Crystal record: V5RhCd2 (P-4m2)

This crystal was derived from V5RhGa2 (P-4m2; itself a constructed crystal) by replacing Ga by Cd.

Method
Structure relaxed by r2SCAN in the program VASP. Relaxed separately: PBEsol (VASP) and the machine-learned potential MACE-MPA-0.

Computing times, on virtual CPUs of a shared Intel Xeon server
Method | k-points | One run
r2SCAN (VASP) | 7×7×7 | 3.7 min on 4 CPUs
PBEsol (VASP) | 7×7×7 | 2.7 min on 1 CPU
MACE-MPA-0 | n/a | under 1 s on 1 CPU
One run is the wall time to compute the 8-atom cell from scratch, at fixed geometry with those k-points, plus any analysis of its bands, orbitals and charges, which differs between methods.

Optical values are for the mean permittivity over polarisations, from direct transitions, broadened by 0.1 eV or more, and lack excitons, local fields and phonons. They have a k-mesh of their own (12×12×12), which can leave them a few per cent off. Free electrons have Gaussian fillings of 0.2 eV here, and an assumed damping of 0.1 eV. In tests on known metals, the reflectance of orange or red light was typically 5 points off, but up to 30 in coloured ones such as copper and gold. In tests on known crystals, the index and extinction at 193 nm were typically 0.1 off, and at times 0.6. The density of states is a broadened average over interpolated bands, and can be 20% or more from the value at the Fermi level itself.

Structure
The crystal is tetragonal (P-4m2). Its primitive cell in extended XYZ format, in Å:
8
Lattice="4.8898 0 0 0 4.8898 0 0 0 4.9569" pbc="T T T"
V 0 0 0
V 1.241 2.445 1.218
V 2.445 3.649 3.739
V 3.649 2.445 1.218
V 2.445 1.241 3.739
Cd 0 2.445 3.703
Cd 2.445 0 1.254
Rh 0 0 2.478

Stability
At 0 K, MACE-MPA-0 finds a vibration that is very soft or unstable. In r2SCAN it is unstable against its elements.

Properties
Property | r2SCAN | PBEsol | MACE-MPA-0
Formation energy (eV/atom) | 0.169 | 0.163 | 0.187
Volume per atom (Å³) | 14.81 | 14.48 | 15.18
Reflectance at 589 nm (%) | 60.9 | 61.7 | n/a
Refractive index at 589 nm | 3.16 | 3.13 | n/a
Extinction coefficient at 193 nm | 2.08 | 2.02 | n/a
Bulk modulus (GPa) | n/a | n/a | 141
Density of states at E_F (states/eV per atom) | 1.34 | 1.39 | n/a

It has no band gap in r2SCAN, and the states at the Fermi level are mainly V d.